Relaxed surfaces of HfN (Fm-3m)

Miller indices refer to the conventional cell with roughly a = 4.5 Å. A slab's termination, or an adsorbate's site, needn't be the most stable one. Unless it was free, the lattice is the bulk crystal's, which may come from another functional.

A (100) slab (7 Hf and 7 N atoms), relaxed in r2SCAN+rVV10:
14
Lattice="3.1925 0 0 0 3.1925 0 0 0 28.5445" pbc="T T F"
N 1.596 1.596 7.426
Hf 0 0 7.61
N 0 0 9.742
Hf 1.596 1.596 9.772
Hf 0 0 11.993
N 1.596 1.596 12.035
N 0 0 14.272
Hf 1.596 1.596 14.272
N 1.596 1.596 16.509
Hf 0 0 16.551
N 0 0 18.803
Hf 1.596 1.596 18.772
Hf 0 0 20.935
N 1.596 1.596 21.119

A (511) slab (30 Hf and 30 N atoms), relaxed in r2SCAN+rVV10:
60
Lattice="6.3849 0 0 -1.5962 8.2943 0 0 0 28.0332" pbc="T T F"
N 3.191 0.92 7.645
Hf 1.628 2.193 8.042
Hf 4.757 2.196 8.045
N 3.19 3.739 8.363
N 0 3.759 8.35
Hf 1.582 5.192 8.944
Hf 4.801 5.205 8.939
N -0.005 6.73 9.215
N 3.196 6.726 9.237
Hf 1.597 8.221 9.469
Hf 4.79 8.219 9.654
N 1.611 1.532 10.058
N 4.774 1.523 10.056
Hf -0.007 3.061 10.581
Hf 3.199 3.061 10.584
N 1.602 4.621 10.964
N 4.782 4.635 10.958
Hf 0.003 6.157 11.464
Hf 3.187 6.167 11.463
N 1.597 7.702 11.788
N 4.789 7.692 11.831
Hf 1.598 0.926 12.233
Hf 4.786 0.932 12.226
N 0.005 2.437 12.762
N 3.188 2.442 12.771
Hf 1.589 4.01 13.106
Hf 4.796 4.001 13.111
N 0 5.514 13.643
N 3.191 5.511 13.633
Hf 1.596 7.065 14.017
Hf 4.789 7.065 14.017
N 1.598 0.326 14.4
N 4.788 0.322 14.39
Hf -0.007 1.835 14.922
Hf 3.2 1.827 14.927
N 1.601 3.395 15.262
N 4.784 3.399 15.271
Hf 0.003 4.905 15.807
Hf 3.191 4.911 15.8
N 1.596 6.429 16.245
N 4.789 6.439 16.203
Hf 0.006 7.964 16.57
Hf 3.189 7.974 16.57
N 0.007 1.201 17.075
N 3.187 1.216 17.07
Hf 1.589 2.776 17.45
Hf 4.795 2.775 17.453
N 0.015 4.313 17.978
N 3.177 4.305 17.975
Hf 4.787 5.912 18.379
Hf 1.596 5.91 18.565
N -0.004 7.405 18.796
N 3.198 7.401 18.818
Hf -0.012 0.631 19.094
Hf 3.207 0.644 19.089
N 1.599 2.098 19.67
N 4.789 2.078 19.683
Hf 0.032 3.64 19.988
Hf 3.16 3.643 19.991
N 1.598 4.916 20.388

A (310) slab (30 Hf and 30 N atoms), relaxed in r2SCAN+rVV10:
60
Lattice="4.5148 0 0 0 14.2771 0 0 0 25.7079" pbc="T T F"
N 2.257 0.192 7.535
Hf 0 0.126 7.653
N 0 2.149 8.237
N 0 9.404 8.186
Hf 2.257 9.356 8.284
Hf 2.257 2.163 8.411
N 2.257 4.314 8.867
N 2.257 11.338 8.923
Hf 0 11.382 8.958
Hf 0 4.24 9.074
Hf 2.257 13.474 9.527
Hf 2.257 6.331 9.644
N 0 13.606 9.623
N 0 6.345 9.672
Hf 0 8.458 10.176
N 2.257 8.574 10.305
Hf 0 1.421 10.43
N 2.257 1.383 10.384
N 0 10.702 11.036
N 0 3.58 11.109
Hf 2.257 3.571 11.13
Hf 2.257 10.705 11.07
N 2.257 5.743 11.718
Hf 0 12.876 11.723
N 2.257 12.846 11.802
Hf 0 5.706 11.854
N 0 7.875 12.392
Hf 2.257 7.874 12.431
N 0 0.695 12.533
Hf 2.257 0.731 12.508
Hf 0 9.977 13.2
N 2.257 10.013 13.175
Hf 0 2.834 13.277
N 2.257 2.833 13.316
Hf 2.257 5.002 13.854
N 0 12.139 13.906
N 0 4.965 13.99
Hf 2.257 12.109 13.985
Hf 0 0.003 14.638
Hf 0 7.137 14.578
N 2.257 7.128 14.599
N 2.257 0.005 14.672
N 0 9.325 15.324
Hf 2.257 9.286 15.277
N 0 2.134 15.403
Hf 2.257 2.25 15.532
N 2.257 4.363 16.036
Hf 0 4.377 16.064
N 2.257 11.379 16.085
Hf 0 11.511 16.181
Hf 2.257 6.468 16.634
Hf 2.257 13.603 16.749
N 0 6.393 16.84
N 0 13.647 16.785
Hf 0 8.545 17.296
Hf 0 1.352 17.424
N 2.257 1.304 17.522
N 2.257 8.559 17.47
Hf 2.257 10.581 18.055
N 0 10.516 18.173

A (310) slab (15 Hf and 15 N atoms), relaxed in r2SCAN+rVV10:
30
Lattice="4.5148 0 0 0 7.1386 0 0 0 24.994" pbc="T T F"
N 2.257 0.158 7.515
Hf 0 0.111 7.614
N 0 2.13 8.189
Hf 2.257 2.138 8.355
N 2.257 4.242 8.938
Hf 0 4.21 8.957
Hf 2.257 6.309 9.513
N 0 6.433 9.604
Hf 0 1.43 10.373
N 2.257 1.415 10.362
N 0 3.576 11.075
Hf 2.257 3.579 11.128
Hf 0 5.732 11.719
N 2.257 5.73 11.73
N 0 0.714 12.497
Hf 2.257 0.714 12.497
Hf 0 2.834 13.275
N 2.257 2.836 13.264
N 0 4.991 13.919
Hf 2.257 4.987 13.866
N 2.257 0.013 14.632
Hf 0 7.136 14.621
N 0 2.133 15.39
Hf 2.257 2.257 15.481
Hf 0 4.356 16.037
N 2.257 4.325 16.056
Hf 2.257 6.428 16.639
N 0 6.436 16.805
Hf 0 1.316 17.38
N 2.257 1.27 17.479

A (511) slab (30 Hf and 30 N atoms), relaxed in r2SCAN+rVV10:
60
Lattice="3.1925 0 0 0 16.5885 0 0 0 28.0332" pbc="T T F"
Hf 0 0.168 7.665
N 1.596 1.662 7.867
N 0 10.088 8.121
Hf 1.596 11.321 8.443
Hf 0 3.085 8.518
N 1.596 4.648 8.767
N 0 12.945 8.807
Hf 1.596 14.417 9.16
Hf 0 6.085 9.366
N 1.596 7.624 9.673
N 0 15.97 9.663
Hf 0 9.125 9.931
Hf 1.596 0.93 10.111
N 1.596 10.73 10.491
N 0 2.498 10.554
Hf 1.596 4.012 11.047
Hf 0 12.325 11.017
N 1.596 13.854 11.343
N 0 5.558 11.396
Hf 0 15.366 11.779
Hf 1.596 7.065 11.909
N 0 8.622 12.243
N 1.596 0.3 12.314
Hf 0 1.854 12.67
Hf 1.596 10.145 12.692
N 1.596 3.363 13.222
N 0 11.641 13.177
Hf 0 4.943 13.549
Hf 1.596 13.198 13.551
N 0 14.745 13.949
N 1.596 6.451 14.084
Hf 0 7.999 14.483
Hf 1.596 16.254 14.484
N 0 1.245 14.811
N 1.596 9.555 14.856
Hf 0 11.051 15.341
Hf 1.596 2.754 15.363
N 0 4.307 15.719
N 1.596 12.575 15.79
Hf 0 14.132 16.124
Hf 1.596 5.831 16.254
N 1.596 15.638 16.637
N 0 7.342 16.69
Hf 0 0.596 16.986
Hf 1.596 8.871 17.017
N 1.596 2.11 17.479
N 0 10.467 17.543
Hf 0 3.678 17.922
Hf 1.596 12.071 18.102
N 1.596 5.227 18.37
N 0 13.573 18.36
Hf 1.596 15.111 18.667
Hf 0 6.78 18.874
N 1.596 8.252 19.226
N 0 16.548 19.266
Hf 1.596 1.523 19.515
Hf 0 9.875 19.59
N 1.596 11.108 19.912
N 0 2.946 20.166
Hf 1.596 4.44 20.368

A (511) slab (15 Hf and 15 N atoms), relaxed in r2SCAN+rVV10 with the first 12 atoms held:
30
Lattice="3.1925 0 0 -1.5962 8.2943 0 0 0 27.5988" pbc="T T F"
N 0 5.53 11.41
Hf 1.596 7.065 11.844
N 1.596 0.307 12.279
Hf 0 1.843 12.713
N 1.596 3.379 13.148
Hf 0 4.915 13.582
N 1.596 6.451 14.017
Hf 0 7.987 14.451
N 0 1.229 14.885
Hf 1.596 2.765 15.32
N 0 4.301 15.754
Hf 1.596 5.837 16.189
Hf 0 0.11 7.681
N 1.596 1.59 7.881
Hf -0.001 3.033 8.51
N 1.596 4.585 8.789
Hf 0 6.066 9.192
N 1.596 7.644 9.694
Hf 1.596 0.894 10.124
N 0 2.466 10.566
Hf 1.596 4.008 11.022
N 0 7.356 16.645
Hf 0 0.599 17.004
N 1.596 2.151 17.536
Hf 0 3.75 18.083
N 1.596 5.258 18.383
Hf 0 6.78 18.678
N 1.596 8.209 19.246
Hf 1.596 1.552 19.582
N 0 2.785 19.901

A (110) slab (20 Hf and 20 N atoms), relaxed in r2SCAN+rVV10:
40
Lattice="4.5148 0 0 0 6.3849 0 0 0 30.9623" pbc="T T F"
N 2.257 0 7.579
Hf 0 0 7.705
N 0 1.519 9.081
Hf 2.257 1.575 9.091
Hf 2.257 4.81 9.091
N 0 4.866 9.081
Hf 0 3.192 10.532
N 2.257 0 10.666
N 2.257 3.192 10.731
Hf 0 0 10.788
N 0 1.638 12.28
Hf 2.257 1.598 12.287
N 0 4.747 12.28
Hf 2.257 4.787 12.287
Hf 0 0 13.912
N 2.257 0 13.875
Hf 0 3.192 13.869
N 2.257 3.192 13.881
N 0 1.621 15.481
Hf 2.257 1.581 15.481
N 0 4.764 15.481
Hf 2.257 4.803 15.481
Hf 0 0 17.051
N 2.257 0 17.087
Hf 0 3.192 17.093
N 2.257 3.192 17.082
N 0 1.638 18.682
Hf 2.257 1.598 18.675
N 0 4.747 18.682
Hf 2.257 4.787 18.675
Hf 0 0 20.174
N 2.257 3.192 20.231
N 2.257 0 20.296
Hf 0 3.192 20.43
N 0 1.519 21.881
Hf 2.257 1.575 21.871
Hf 2.257 4.81 21.871
N 0 4.866 21.881
Hf 0 0 23.257
N 2.257 0 23.383

A (210) slab (15 Hf and 15 N atoms), relaxed in r2SCAN+rVV10:
30
Lattice="4.5148 0 0 -2.2574 5.0477 0 0 0 29.1337" pbc="T T F"
N 2.257 0.092 7.532
Hf 0 0.037 7.63
N 0 1.915 8.532
Hf 2.257 1.954 8.549
Hf 0 3.94 9.398
N 2.257 4.062 9.507
N 2.257 0.999 10.509
Hf 0 0.977 10.571
N 0 3.028 11.514
Hf 2.257 3.061 11.501
Hf 0 5.046 12.57
N 2.257 5.039 12.575
N 2.257 2.038 13.538
Hf 0 2.016 13.553
N 0 4.038 14.567
Hf 2.257 4.038 14.567
N 0 0.991 15.595
Hf 2.257 1.013 15.58
Hf 0 3.031 16.564
N 2.257 3.038 16.558
N 2.257 0.001 17.62
Hf 2.257 5.015 17.633
N 0 2.029 18.625
Hf 2.257 2.052 18.563
N 2.257 4.015 19.627
Hf 0 4.136 19.736
Hf 0 1.075 20.585
N 2.257 1.114 20.602
Hf 2.257 2.992 21.504
N 0 2.937 21.602
